Relaxed structures from a DFT study of these cases:
- an O vacancy with added N near the interface of amorphous Al2O3 on amorphous In3GaZn2O8
- an O vacancy near the interface of amorphous Al2O3 on amorphous In3GaZn2O8

They can include metastable forms and reference structures, such as a clean host or a free molecule. Learned potentials proposed many of the starting structures, and made any amorphous part.

A periodic cell (Al52Ga10In30NO157Zn20, charge +4, net moment 1 μB), relaxed in HSE06:
270
Lattice="11 0 0 0 11 0 0 0 26.1985" pbc="T T T"
O 0.361 10.225 0.187
In 8.395 3.572 0.296
O 7.558 9.481 0.309
In 2.632 3.846 0.532
O 5.63 7.197 0.645
Zn 6.859 0.236 0.732
Zn 3.578 0.562 0.678
Ga 5.785 5.306 1.023
O 9.351 5.271 1.008
In 3.565 7.613 1.042
O 6.049 3.249 1.144
O 1.409 7.881 1.126
In 0.226 6.126 1.151
In 9.404 9.223 1.156
Zn 0.069 2.531 1.503
O 3.916 5.278 1.49
O 3.336 9.866 1.607
O 9.205 2.407 1.819
Zn 1.42 9.926 1.87
O 3.411 2.158 1.96
O 1.11 4.094 2.082
O 5.952 0.195 2.47
O 0.911 0.964 2.561
O 9.294 7.672 2.644
O 6.6 5.633 2.747
Zn 8.544 5.791 2.675
O 8.999 10.605 2.745
In 5.521 2.187 2.774
O 4.136 7.599 3.092
Zn 4.036 4.858 3.373
O 0.801 6.63 3.374
In 4.449 9.773 3.353
Ga 2.428 1.634 3.474
Ga 10.494 0.256 3.561
Zn 8.922 2.714 3.666
O 0.446 9.598 3.665
Ga 10.572 7.913 3.89
In 0.765 4.631 4.045
O 9.476 4.558 4.021
In 6.09 7.105 4.146
O 7.251 1.934 4.164
Zn 2.587 7.176 4.21
O 3.48 0.362 4.327
O 4.858 3.418 4.301
O 6.177 9.126 4.254
In 7.437 10.748 4.315
O 1.751 2.79 4.726
O 2.752 5.304 4.76
O 10.137 1.428 4.931
O 2.855 8.707 5.339
O 7.858 6.758 5.519
Zn 1.169 9.505 5.524
O 10.726 7.874 5.725
In 6.061 2.474 5.795
O 8.793 10.009 5.812
O 4.974 6.743 5.914
In 9.098 5.082 5.992
O 6.272 0.399 6.148
O 0.244 4.741 6.099
Zn 4.138 0.217 6.158
Zn 0.353 2.581 6.179
In 2.982 3.867 6.263
O 4.187 2.149 6.625
O 7.235 4.068 6.625
In 8.914 8.202 6.886
In 9.707 0.421 6.989
Zn 0.47 6.459 6.996
Zn 6.493 6.617 7.004
O 0.651 10.564 7.021
In 3.797 8.008 7.072
O 9.776 2.465 7.52
O 1.693 2.757 7.633
O 4.326 9.991 7.638
O 9.579 6.203 7.712
O 1.696 7.649 7.888
O 7.06 8.352 7.903
N 7.135 4.119 8.002
O 3.927 4.465 8.057
In 6.479 10.581 8.118
Ga 0.801 9.325 8.339
O 6.838 5.286 8.434
O 8.449 0.256 8.687
In 3.951 2.384 8.681
O 10.078 8.829 8.73
O 6.039 1.624 8.918
In 8.093 2.368 8.977
O 4.353 7.58 9.074
In 0.315 2.915 9.184
Zn 9.399 5.587 9.553
O 3.353 0.782 9.788
In 3.927 9.784 9.822
O 10.964 0.959 9.866
In 4.247 5.322 9.874
Zn 1.836 7.366 9.89
In 6.449 7.835 9.875
O 1.763 9.426 9.904
O 9.479 3.738 9.993
O 6.016 9.857 10.122
Ga 9.902 8.06 10.408
Zn 1.639 0.377 10.546
O 1.662 3.789 10.486
O 8.347 7.057 10.465
O 4.446 3.252 10.617
O 0.078 6.633 10.562
Zn 5.821 1.72 10.902
In 9.383 0.285 10.97
O 7.909 1.753 11.048
O 5.713 6.228 11.044
O 2.845 6.359 11.131
Ga 2.903 2.897 11.621
O 9.809 9.405 11.662
O 3.785 9.37 11.987
In 1.203 5.251 12.063
O 2.063 1.35 12.164
In 9.003 3.135 12.17
Zn 7.66 6.519 12.292
In 4.412 7.259 12.341
O 5.418 1.085 12.644
O 6.258 8.236 12.698
Zn 5.554 10.15 12.729
O 10.722 3.931 12.778
O 7.811 4.692 12.794
O 2.902 4.178 12.894
O 10.016 1.126 12.953
Ga 0.814 1.334 13.49
Ga 9.94 8.88 13.462
O 8.699 7.541 13.647
In 2.491 9.335 13.637
O 0.64 8.273 13.75
O 3.396 7.444 14.044
Ga 5.961 1.93 14.16
O 0.881 5.612 14.159
O 7.825 2.362 14.291
O 5.694 3.751 14.354
Al 7.475 4.211 14.453
Zn 3.865 4.36 14.46
O 1.355 10.861 14.452
Al 10.982 4.167 14.566
O 6.344 10.344 14.626
O 0.856 2.636 14.733
In 7.064 8.387 14.653
O 9.458 9.934 14.914
Al 0.734 7.066 15.05
In 9.166 1.021 15.238
O 9.329 4.411 15.283
O 7.217 5.696 15.474
O 3.083 9.352 15.691
O 5.292 1.51 15.884
O 4.017 5.726 15.933
O 10.199 7.242 15.945
Al 3.626 7.603 15.898
O 5.582 7.646 15.994
Al 8.887 6.036 16.099
O 3.011 3.468 16.242
Al 1.819 10.474 16.195
O 1.925 6.897 16.284
Al 6.134 10.985 16.253
Al 9.751 8.941 16.409
Al 1.229 2.568 16.52
Al 5.698 5.832 16.499
O 0.588 4.32 16.598
Al 2.329 5.152 16.639
O 10.34 2.026 16.713
O 8.065 8.371 16.654
O 7.8 0.381 16.762
O 2.057 1.066 16.829
Al 4.552 2.812 16.92
O 0.311 9.695 16.912
Al 9.704 3.615 17.29
O 5.697 4.153 17.284
O 5.499 9.818 17.397
Al 6.508 8.25 17.534
O 8.87 5.213 17.67
O 8.01 2.903 17.786
O 3.849 7.735 17.869
O 6.567 6.399 18.032
Al 7.229 4.457 18.173
O 2.598 10.229 18.216
Al 7.884 1.24 18.313
O 4.179 1.971 18.401
O 2.426 5.275 18.391
Al 4.086 9.388 18.353
O 1.402 2.618 18.613
Al 0.85 9.624 18.644
Al 2.521 1.096 18.661
Al 2.657 6.941 18.899
O 10.229 3.545 19.112
O 6.458 0.631 19.177
Al 1.118 4.362 19.22
O 1.301 8.004 19.16
O 10.141 9.131 19.229
O 9.307 0.908 19.322
O 6.809 8.569 19.269
Al 10.863 1.871 19.419
O 0.799 0.253 19.471
O 0.069 5.76 19.564
Al 7.206 6.848 19.723
Al 5.028 1.563 19.931
O 7.479 4.752 19.917
Al 9.413 5.082 19.932
Al 10.653 7.479 19.922
O 8.921 6.85 20.006
O 4.523 9.404 20.137
Al 9.454 10.385 20.231
Al 6.366 10.033 20.3
O 3.309 0.913 20.391
O 3.447 6.785 20.474
O 5.84 2.889 20.922
O 1.948 4.27 20.857
O 5.933 6.447 20.899
O 7.964 10.243 21.075
O 0.47 1.96 21.16
Al 4.809 7.814 21.247
Al 6.098 4.694 21.308
Al 0.958 0.243 21.369
O 5.533 0.411 21.396
O 2.055 9.865 21.538
Al 3.767 10.511 21.473
Al 2.964 5.534 21.601
O 0.1 7.519 21.641
O 9.732 4.743 21.678
O 10.417 10.469 21.683
Al 1.41 3.096 22.049
O 6.145 8.836 21.967
Al 6.428 1.761 22.217
O 4.375 4.648 22.228
Al 1.679 8.194 22.369
Al 0.11 5.823 22.498
O 3.617 8.293 22.546
Al 7.567 9.549 22.642
O 8.119 2.211 22.653
O 1.888 6.353 22.708
O 7.143 4.83 22.817
Al 8.703 3.939 22.86
O 2.795 2.452 22.982
O 0.655 4.092 23.21
O 3.939 10.924 23.311
O 0.981 0.496 23.399
Al 10.468 10.055 23.378
Al 4.16 3.442 23.495
O 9.008 8.925 23.47
O 7.043 0.036 23.617
O 5.595 2.403 23.669
Al 2.618 0.913 23.841
O 0.74 8.87 23.866
O 10.183 6.029 23.992
Al 8.349 1.279 24.184
Al 6.592 5.782 24.221
O 5.058 6.502 24.155
Al 4.158 7.952 24.169
Al 5.385 10.819 24.324
O 9.791 0.341 24.515
O 9.271 3.603 24.521
Al 9.346 7.451 24.471
Al 10.989 4.134 24.807
O 7.63 7.121 24.83
O 5.401 9.127 24.822
Al 0.449 0.786 25.274
O 4.08 3.469 25.284
O 2.842 8.143 25.318
O 2.277 0.881 25.529
O 7.494 1.82 25.649
Al 5.75 2.659 25.567
O 6.632 4.634 25.582
Al 1.046 8.571 25.617
O 5.208 0.817 25.802
O 0.273 2.507 25.759
O 1.153 5.049 25.816
Al 6.58 8.21 25.783
O 10.268 7.894 25.935

A periodic cell (Al52Ga10In30NO157Zn20, charge +3, net moment 2 μB), relaxed in HSE06:
270
Lattice="11 0 0 0 11 0 0 0 26.1985" pbc="T T T"
O 0.389 10.123 0.174
O 7.541 9.395 0.259
In 8.359 3.51 0.356
In 2.587 3.73 0.533
O 5.602 7.125 0.639
Zn 6.868 0.141 0.698
Zn 3.588 0.416 0.696
Ga 5.77 5.24 1.018
O 6.041 3.185 1.096
In 3.534 7.479 1.077
In 9.395 9.111 1.084
O 9.293 5.17 1.164
O 1.374 7.754 1.167
In 0.178 6.013 1.345
O 3.883 5.196 1.42
Zn 0.062 2.528 1.54
O 3.326 9.739 1.655
O 9.21 2.319 1.838
O 3.365 2.062 1.912
Zn 1.411 9.808 1.856
O 1.135 4.012 2.248
O 5.888 0.049 2.42
O 0.887 0.901 2.498
O 9.418 7.558 2.55
O 8.932 10.495 2.583
In 5.518 2.057 2.663
O 6.522 5.542 2.761
Zn 8.47 5.778 2.825
O 4.084 7.43 3.137
Zn 3.994 4.72 3.284
Ga 10.434 0.14 3.383
Ga 2.374 1.617 3.442
O 0.757 6.518 3.547
In 4.264 9.608 3.502
O 0.441 9.526 3.626
Zn 8.953 2.622 3.703
Ga 10.538 7.862 3.927
O 7.227 1.869 4.039
O 4.78 3.236 4.121
In 7.285 10.691 4.115
O 9.557 4.434 4.17
In 5.978 6.979 4.244
In 0.74 4.491 4.28
Zn 2.548 7.022 4.287
O 6.037 9.034 4.335
O 3.292 0.276 4.357
O 2.861 5.179 4.738
O 10.033 1.202 4.792
O 1.68 2.599 4.848
O 7.944 6.704 5.03
O 2.951 8.629 5.315
Zn 1.234 9.409 5.472
O 8.594 9.863 5.55
In 5.995 2.524 5.652
O 10.648 8.038 5.761
O 6.135 0.448 5.989
In 8.749 5.006 5.971
Zn 4.095 0.409 6.116
O 5.149 6.676 6.185
Zn 1.235 1.61 6.438
O 0.739 4.908 6.383
In 2.741 4.114 6.527
In 9.598 0.244 6.611
O 4.098 2.349 6.615
O 7.054 3.966 6.628
In 8.496 8.068 6.564
O 9.358 2.966 6.792
O 0.709 10.7 6.875
Zn 0.344 6.639 7.025
In 4.003 8.149 7.105
N 10.366 2.404 7.193
Zn 5.779 5.298 7.359
O 9.331 6.306 7.506
O 4.25 10.193 7.617
O 1.687 7.853 7.844
O 1.869 2.669 7.932
O 7.071 8.682 7.915
In 6.434 10.742 7.959
O 8.41 0.646 8.246
O 4.036 4.67 8.157
Ga 0.846 9.484 8.337
In 3.913 2.488 8.723
O 5.954 1.748 8.809
In 7.653 2.915 8.847
O 10.1 9.25 8.881
O 6.732 4.923 9.08
Zn 8.617 5.645 9.248
O 4.389 7.921 9.175
In 0.323 3.092 9.345
O 9.4 3.875 9.466
Zn 2.188 7.499 9.804
O 10.977 1.125 9.906
In 6.537 8.114 9.866
O 1.839 9.624 9.862
In 3.978 9.988 9.857
O 3.405 0.957 9.986
In 4.734 5.233 10.134
O 6.113 10.179 10.075
In 9.233 0.111 10.164
O 8.46 7.219 10.384
Ga 10.086 8.12 10.405
O 1.823 3.868 10.46
Zn 1.612 0.46 10.634
O 0.43 6.921 10.598
O 4.56 3.244 10.704
O 7.959 1.718 10.809
Zn 5.878 1.563 10.858
O 3.134 6.378 11.067
O 5.943 6.55 11.186
O 9.773 9.579 11.555
Ga 2.974 2.911 11.667
In 1.336 5.398 11.89
O 3.702 9.54 12.016
O 2.018 1.443 12.243
In 8.94 2.857 12.239
Zn 7.795 6.463 12.18
In 4.451 7.496 12.347
O 10.701 3.908 12.372
O 7.806 4.597 12.613
O 5.335 1.236 12.665
O 6.188 8.589 12.747
O 2.887 4.243 12.894
Zn 5.455 10.352 12.879
O 10 1.298 13.305
Ga 9.871 9.025 13.338
O 8.649 7.633 13.499
Ga 0.818 1.461 13.607
O 0.574 8.412 13.728
In 2.423 9.433 13.667
O 0.726 5.715 13.918
O 3.348 7.513 14.023
Al 10.863 4.227 14.098
Ga 5.89 2.033 14.201
O 7.742 2.427 14.278
O 5.65 3.866 14.305
Al 7.445 4.28 14.314
Zn 3.833 4.499 14.455
O 1.367 10.991 14.546
In 7.091 8.537 14.629
O 0.874 2.923 14.713
O 6.339 10.507 14.699
Al 0.681 7.102 14.929
O 9.394 9.957 14.868
O 9.351 4.522 14.961
In 9.117 1.075 15.254
O 7.226 5.745 15.378
O 3.028 9.387 15.718
O 5.253 1.607 15.927
Al 8.932 5.972 15.948
O 10.154 7.267 15.855
Al 3.594 7.642 15.878
O 4.025 5.796 15.957
O 5.587 7.713 15.971
O 1.865 6.857 16.173
Al 6.117 0.09 16.325
O 2.984 3.549 16.268
Al 9.74 8.968 16.339
Al 1.805 10.545 16.271
Al 5.737 5.896 16.448
Al 1.18 2.668 16.483
O 8.044 8.514 16.638
O 10.344 2.101 16.672
Al 2.337 5.205 16.718
O 7.795 0.452 16.804
O 2.008 1.172 16.871
O 0.27 9.734 16.933
Al 4.526 2.902 16.955
O 0.613 4.324 17.056
O 5.72 4.21 17.248
O 5.468 9.875 17.416
Al 9.758 3.592 17.459
O 8.869 5.166 17.514
Al 6.512 8.31 17.513
O 8.022 2.906 17.862
O 3.8 7.783 17.858
O 6.61 6.441 17.99
Al 7.255 4.484 18.131
O 2.562 10.29 18.204
Al 7.894 1.254 18.375
O 4.177 2.045 18.433
Al 4.053 9.431 18.355
O 2.51 5.33 18.458
Al 2.514 1.158 18.699
Al 0.808 9.637 18.671
O 1.395 2.589 18.823
Al 2.68 6.987 18.958
Al 1.087 4.389 19.107
O 6.449 0.63 19.19
O 10.17 3.516 19.244
O 1.302 8.023 19.172
O 6.802 8.582 19.263
O 10.129 9.11 19.274
O 9.311 0.907 19.38
O 0.017 5.764 19.508
O 0.759 0.217 19.573
Al 10.869 1.869 19.566
Al 7.205 6.858 19.704
Al 5.037 1.57 19.941
O 7.489 4.778 19.886
Al 10.65 7.465 19.934
Al 9.412 5.076 20.031
O 8.908 6.845 20.067
O 4.51 9.402 20.145
Al 6.362 10.03 20.308
Al 9.468 10.374 20.27
O 3.339 0.902 20.387
O 3.437 6.813 20.53
O 5.88 2.881 20.921
O 1.86 4.326 20.879
O 5.928 6.44 20.884
O 7.961 10.235 21.086
O 0.431 1.915 21.296
Al 6.11 4.687 21.292
Al 4.812 7.81 21.276
O 5.546 0.406 21.412
Al 0.931 0.199 21.458
Al 3.768 10.511 21.481
Al 2.953 5.521 21.614
O 0.151 7.448 21.643
O 2.064 9.849 21.57
O 9.759 4.704 21.739
O 10.396 10.412 21.75
O 6.148 8.823 21.969
Al 1.406 3.105 22.059
Al 6.446 1.75 22.223
O 4.369 4.609 22.2
Al 1.702 8.164 22.392
Al 0.158 5.779 22.547
O 3.626 8.285 22.581
Al 7.578 9.518 22.644
O 8.135 2.174 22.692
O 7.155 4.796 22.806
O 1.93 6.332 22.783
Al 8.717 3.906 22.916
O 2.792 2.412 22.966
O 0.697 4.069 23.283
O 3.945 10.91 23.311
Al 10.467 9.985 23.437
O 0.989 0.423 23.456
Al 4.152 3.411 23.483
O 9 8.865 23.477
O 7.051 10.979 23.641
O 5.6 2.386 23.661
Al 2.625 0.888 23.864
O 0.745 8.797 23.881
O 10.172 5.97 24.001
O 5.045 6.439 24.134
Al 8.355 1.216 24.211
Al 6.578 5.723 24.216
Al 4.127 7.875 24.195
Al 5.382 10.749 24.321
Al 9.322 7.383 24.461
O 9.795 0.279 24.566
O 9.274 3.558 24.579
O 7.609 7.059 24.821
O 5.364 9.062 24.826
Al 10.986 4.081 24.862
Al 0.475 0.711 25.317
O 4.053 3.407 25.267
O 2.821 8.037 25.354
Al 5.734 2.603 25.544
O 2.304 0.824 25.554
O 6.624 4.581 25.568
Al 1.028 8.44 25.632
O 7.488 1.758 25.659
O 5.202 0.753 25.794
O 0.317 2.447 25.791
Al 6.543 8.134 25.772
O 1.081 4.984 25.942
O 10.257 7.815 25.901

A periodic cell (Al52Ga10In30NO157Zn20, charge +3, net moment 2 μB), relaxed in HSE06:
270
Lattice="11 0 0 0 11 0 0 0 26.1985" pbc="T T T"
O 0.377 10.133 0.192
O 7.557 9.399 0.254
In 8.359 3.518 0.36
In 2.584 3.745 0.53
O 5.605 7.133 0.643
Zn 6.871 0.139 0.68
Zn 3.578 0.401 0.677
Ga 5.766 5.25 1.023
O 6.04 3.198 1.091
In 3.53 7.487 1.092
In 9.416 9.144 1.081
O 9.269 5.189 1.168
O 1.373 7.762 1.176
O 3.883 5.203 1.428
In 0.16 6.034 1.352
Zn 0.079 2.538 1.556
O 3.313 9.742 1.661
O 3.333 2.053 1.849
O 9.223 2.332 1.839
Zn 1.403 9.838 1.881
O 1.136 4.039 2.259
O 5.883 0.025 2.394
O 0.897 0.932 2.534
O 9.444 7.572 2.523
In 5.494 2.026 2.609
O 8.935 10.52 2.596
O 6.492 5.538 2.787
Zn 8.444 5.819 2.818
O 4.081 7.446 3.151
Zn 3.999 4.699 3.292
Ga 10.427 0.189 3.402
Ga 2.419 1.676 3.453
In 4.245 9.614 3.512
O 0.752 6.543 3.575
O 0.414 9.556 3.637
Zn 8.911 2.662 3.692
Ga 10.52 7.882 3.937
O 7.187 1.886 3.995
O 4.579 3.073 4.065
In 7.273 10.705 4.101
O 9.555 4.455 4.16
In 0.729 4.514 4.287
Zn 2.548 7.033 4.304
In 5.971 6.997 4.277
O 3.273 0.286 4.364
O 6.018 9.062 4.354
O 10.018 1.26 4.817
O 2.891 5.194 4.754
O 1.659 2.621 4.862
O 7.987 6.804 4.973
O 2.919 8.66 5.319
Zn 1.205 9.442 5.474
In 5.931 2.551 5.592
O 8.571 9.908 5.563
O 10.633 8.078 5.775
In 8.682 5.052 5.924
O 6.132 0.493 5.992
Zn 4.096 0.421 6.109
O 6.825 4.237 6.193
O 5.133 6.764 6.213
Zn 1.269 1.595 6.428
O 0.744 4.943 6.385
In 2.71 4.125 6.537
In 9.566 0.304 6.61
O 4.063 2.361 6.632
In 8.493 8.107 6.57
O 0.669 10.741 6.892
N 9.152 3.048 6.978
Zn 0.321 6.665 7.019
In 3.961 8.192 7.117
O 10.234 2.525 7.231
Zn 5.724 5.316 7.334
O 9.305 6.315 7.492
O 4.242 10.228 7.627
O 1.676 7.879 7.849
O 1.807 2.667 7.928
O 7.084 8.719 7.943
In 6.427 10.763 7.956
O 4.01 4.677 8.174
O 8.424 0.634 8.283
Ga 0.831 9.504 8.348
In 3.905 2.493 8.727
O 5.959 1.746 8.813
O 10.096 9.239 8.904
In 7.705 2.838 8.98
O 6.771 4.82 8.986
Zn 8.609 5.617 9.219
O 4.375 7.957 9.191
In 0.33 3.102 9.39
O 9.421 3.873 9.635
Zn 2.199 7.501 9.806
O 10.971 1.122 9.896
In 6.54 8.142 9.883
O 1.829 9.639 9.871
In 3.968 9.999 9.868
O 3.399 0.972 9.999
In 4.743 5.205 10.127
O 6.102 10.21 10.095
In 9.254 0.065 10.186
O 8.462 7.198 10.37
Ga 10.094 8.086 10.411
O 1.867 3.854 10.466
Zn 1.603 0.467 10.645
O 0.451 6.904 10.605
O 4.588 3.226 10.709
Zn 5.859 1.486 10.857
O 7.968 1.664 10.855
O 3.149 6.366 11.064
O 5.961 6.525 11.141
O 9.787 9.544 11.568
Ga 3.005 2.889 11.678
In 1.365 5.383 11.903
O 3.717 9.526 12.02
In 8.981 2.866 12.224
Zn 7.818 6.448 12.165
O 2.029 1.433 12.252
In 4.467 7.476 12.333
O 10.748 3.896 12.392
O 7.829 4.586 12.612
O 5.328 1.215 12.676
O 6.213 8.56 12.717
O 2.916 4.228 12.899
Zn 5.464 10.327 12.889
O 10.02 1.297 13.305
Ga 9.889 9.001 13.351
O 8.666 7.608 13.502
Ga 0.837 1.45 13.621
O 0.593 8.391 13.733
In 2.439 9.415 13.669
O 0.761 5.699 13.938
O 3.379 7.5 14.02
Al 10.893 4.214 14.119
Ga 5.904 2.032 14.193
O 7.755 2.417 14.278
O 5.668 3.863 14.3
Al 7.466 4.269 14.313
Zn 3.849 4.491 14.464
O 1.379 10.97 14.547
In 7.102 8.504 14.621
O 0.897 2.906 14.731
O 6.347 10.468 14.695
Al 0.699 7.09 14.941
O 9.411 9.946 14.87
O 9.371 4.512 14.966
In 9.133 1.068 15.252
O 7.242 5.736 15.376
O 3.047 9.374 15.717
O 5.269 1.593 15.918
Al 8.947 5.965 15.95
O 10.17 7.257 15.859
Al 3.614 7.631 15.879
O 4.04 5.785 15.962
O 5.602 7.7 15.969
O 1.886 6.853 16.181
Al 6.13 0.073 16.314
O 3 3.54 16.276
Al 9.752 8.959 16.344
Al 1.822 10.53 16.271
Al 5.753 5.883 16.449
Al 1.198 2.658 16.506
O 8.057 8.498 16.636
O 10.357 2.09 16.68
Al 2.352 5.196 16.722
O 7.805 0.442 16.795
O 2.027 1.157 16.868
O 0.285 9.722 16.932
Al 4.543 2.887 16.952
O 0.624 4.323 17.051
O 5.737 4.197 17.245
O 5.482 9.864 17.413
Al 9.769 3.586 17.456
O 8.88 5.159 17.515
Al 6.526 8.3 17.512
O 8.035 2.898 17.861
O 3.818 7.773 17.861
O 6.62 6.432 17.991
Al 7.267 4.474 18.134
O 2.577 10.276 18.202
Al 7.904 1.244 18.368
O 4.191 2.032 18.429
Al 4.069 9.421 18.355
O 2.521 5.324 18.462
Al 2.526 1.146 18.696
Al 0.822 9.629 18.67
O 1.406 2.585 18.8
Al 2.693 6.981 18.959
Al 1.095 4.386 19.107
O 6.46 0.622 19.186
O 10.184 3.512 19.24
O 1.313 8.016 19.174
O 6.813 8.576 19.262
O 10.14 9.104 19.269
O 9.322 0.897 19.371
O 0.026 5.761 19.507
O 0.776 0.215 19.561
Al 10.879 1.862 19.552
Al 7.214 6.851 19.705
Al 5.049 1.563 19.939
O 7.5 4.772 19.887
Al 10.659 7.46 19.935
Al 9.421 5.072 20.03
O 8.918 6.841 20.067
O 4.521 9.395 20.145
Al 6.371 10.024 20.308
Al 9.472 10.365 20.264
O 3.349 0.897 20.383
O 3.445 6.809 20.535
O 5.888 2.878 20.92
O 1.865 4.32 20.878
O 5.936 6.436 20.884
O 7.968 10.231 21.085
O 0.44 1.914 21.28
Al 6.116 4.683 21.294
Al 4.821 7.804 21.285
Al 0.937 0.197 21.45
O 5.556 0.403 21.408
Al 3.776 10.506 21.476
Al 2.956 5.517 21.616
O 0.156 7.449 21.645
O 2.071 9.847 21.565
O 9.769 4.698 21.736
O 10.404 10.407 21.74
O 6.156 8.821 21.972
Al 1.403 3.103 22.059
Al 6.455 1.748 22.223
O 4.373 4.606 22.198
Al 1.708 8.164 22.396
Al 0.16 5.779 22.551
O 3.63 8.284 22.585
Al 7.584 9.521 22.647
O 8.142 2.18 22.691
O 7.162 4.799 22.808
O 1.932 6.329 22.784
Al 8.726 3.912 22.92
O 2.792 2.408 22.961
O 0.7 4.067 23.287
O 3.952 10.909 23.302
O 0.983 0.428 23.437
Al 10.476 9.992 23.431
Al 4.152 3.407 23.478
O 9.009 8.872 23.477
O 7.056 10.988 23.638
O 5.603 2.388 23.657
Al 2.622 0.877 23.847
O 0.756 8.806 23.886
O 10.158 5.969 23.992
O 5.049 6.445 24.13
Al 8.364 1.229 24.213
Al 6.582 5.729 24.216
Al 4.131 7.881 24.203
Al 5.386 10.755 24.316
Al 9.325 7.389 24.463
O 9.801 0.285 24.565
O 9.282 3.546 24.583
O 7.61 7.066 24.82
O 5.37 9.069 24.83
Al 10.994 4.071 24.868
Al 0.477 0.712 25.318
O 4.051 3.415 25.259
O 2.825 8.039 25.363
O 2.299 0.786 25.531
Al 5.734 2.614 25.537
O 6.626 4.589 25.568
Al 1.033 8.443 25.641
O 7.489 1.765 25.66
O 5.201 0.76 25.788
O 0.337 2.448 25.8
Al 6.55 8.14 25.777
O 1.067 4.993 25.949
O 10.264 7.822 25.898
